Relaxed surfaces of Hg4BrI7 (P-1)

Miller indices refer to the conventional cell with roughly a = 8.7 Å, b = 8.7 Å, c = 12.3 Å, alpha = 90.0°, beta = 90.0°, gamma = 90.0°. A slab's termination, or an adsorbate's site, needn't be the most stable one. Unless it was free, the lattice is the bulk crystal's, which may come from another functional.

A (001) slab (2 Br, 8 Hg and 14 I atoms), relaxed in r2SCAN+rVV10:
24
Lattice="8.6932 0 0 -0.1062 8.7817 0 0 0 24.1174" pbc="T T F"
I 3.24 1.146 7.128
I 3.191 5.544 7.1
I 7.534 5.493 7.087
Br 7.585 1.1 7.39
Hg 1.091 1.122 8.946
Hg 5.391 1.123 8.944
Hg 1.01 5.52 8.884
Hg 5.372 5.519 8.891
I 1.045 3.338 10.674
I 5.404 3.337 10.678
I 0.964 7.695 10.683
I 5.322 7.697 10.685
I 3.249 1.144 13.432
I 7.607 1.146 13.435
I 3.166 5.503 13.44
I 7.525 5.502 13.443
Hg 3.198 3.321 15.227
Hg 7.56 3.32 15.234
Hg 3.179 7.717 15.173
Hg 7.479 7.718 15.172
Br 0.985 7.74 16.727
I 1.036 3.348 17.031
I 5.379 3.297 17.018
I 5.331 7.694 16.99

A (001) slab (2 Br, 8 Hg and 14 I atoms), relaxed in r2SCAN+rVV10:
24
Lattice="8.6932 0 0 -0.1062 8.7817 0 0 0 23.983" pbc="T T F"
I 7.606 1.112 7.11
I 7.556 5.52 7.136
I 3.232 1.082 7.157
I 3.181 5.467 7.187
Hg 7.541 3.31 8.881
Hg 3.227 7.675 8.933
Hg 7.571 7.72 8.905
Hg 3.185 3.261 8.959
Br 1.027 7.674 10.505
I 0.993 3.22 10.707
I 5.396 3.298 10.7
I 5.4 7.747 10.7
I 3.179 1.064 13.283
I 3.183 5.513 13.283
I 7.585 5.591 13.276
Br 7.551 1.137 13.478
Hg 5.351 1.136 15.05
Hg 5.394 5.55 15.024
Hg 1.007 1.091 15.078
Hg 1.037 5.501 15.102
I 1.022 3.291 16.847
I 5.398 3.344 16.796
I 5.346 7.729 16.826
I 0.973 7.699 16.873

A (001) slab (4 Br, 16 Hg and 28 I atoms), relaxed in r2SCAN+rVV10 with the first 24 atoms held:
48
Lattice="8.6932 0 0 -0.1062 8.7817 0 0 0 36.4992" pbc="T T F"
I 3.233 1.133 13.432
I 7.594 1.124 13.398
I 7.54 5.526 13.419
I 3.173 5.508 13.455
Hg 3.175 3.311 15.23
Hg 7.528 3.319 15.16
Hg 3.224 7.722 15.191
Hg 7.56 7.726 15.177
Br 1.024 7.697 16.767
I 0.985 3.248 16.977
I 5.383 3.33 16.974
I 5.388 7.776 16.968
I 3.173 1.093 19.531
I 3.178 5.539 19.525
I 7.577 5.621 19.522
Br 7.537 1.173 19.732
Hg 1.001 1.143 21.322
Hg 5.338 1.148 21.309
Hg 1.033 5.551 21.34
Hg 5.387 5.558 21.269
I 5.389 3.362 23.044
I 1.021 3.343 23.081
I 0.968 7.746 23.101
I 5.328 7.736 23.067
I 3.24 1.146 7.128
I 3.191 5.544 7.1
I 7.534 5.493 7.087
Br 7.585 1.1 7.39
Hg 1.091 1.122 8.946
Hg 5.391 1.123 8.944
Hg 1.01 5.52 8.884
Hg 5.372 5.519 8.891
I 1.045 3.338 10.674
I 5.404 3.337 10.678
I 0.964 7.695 10.683
I 5.322 7.697 10.685
I 3.24 1.173 25.814
I 7.598 1.175 25.816
I 3.158 5.533 25.821
I 7.516 5.532 25.825
Hg 7.551 3.349 27.616
Hg 3.189 3.351 27.609
Hg 3.171 7.747 27.555
Hg 7.471 7.748 27.554
Br 0.976 7.769 29.109
I 5.37 3.326 29.4
I 1.028 3.377 29.412
I 5.322 7.724 29.371

A (001) slab (4 Br, 16 Hg and 28 I atoms), relaxed in r2SCAN+rVV10 with the first 24 atoms held:
48
Lattice="8.6932 0 0 -0.1062 8.7817 0 0 0 36.3648" pbc="T T F"
I 3.182 1.064 13.273
I 3.187 5.51 13.267
I 7.585 5.592 13.264
Br 7.546 1.144 13.474
Hg 5.395 5.529 15.011
Hg 1.01 1.114 15.064
Hg 5.346 1.119 15.05
Hg 1.042 5.522 15.081
I 1.03 3.314 16.822
I 5.398 3.332 16.786
I 0.976 7.717 16.843
I 5.337 7.707 16.809
I 7.594 1.124 19.522
I 7.54 5.526 19.542
I 3.233 1.133 19.556
I 3.173 5.508 19.579
Hg 7.528 3.319 21.283
Hg 3.224 7.722 21.314
Hg 7.56 7.726 21.3
Hg 3.175 3.311 21.353
Br 1.024 7.697 22.89
I 0.985 3.248 23.101
I 5.383 3.33 23.098
I 5.388 7.776 23.092
I 7.606 1.112 7.11
I 7.556 5.52 7.136
I 3.232 1.082 7.157
I 3.181 5.467 7.187
Hg 7.541 3.31 8.881
Hg 3.227 7.675 8.933
Hg 7.571 7.72 8.905
Hg 3.185 3.261 8.959
Br 1.027 7.674 10.505
I 0.993 3.22 10.707
I 5.396 3.298 10.7
I 5.4 7.747 10.7
I 3.17 1.094 25.664
I 3.174 5.542 25.665
I 7.577 5.62 25.658
Br 7.543 1.167 25.86
Hg 5.343 1.165 27.432
Hg 5.386 5.58 27.406
Hg 0.999 1.12 27.46
Hg 1.029 5.53 27.484
I 1.014 3.32 29.229
I 5.389 3.374 29.178
I 5.338 7.758 29.208
I 0.965 7.729 29.255
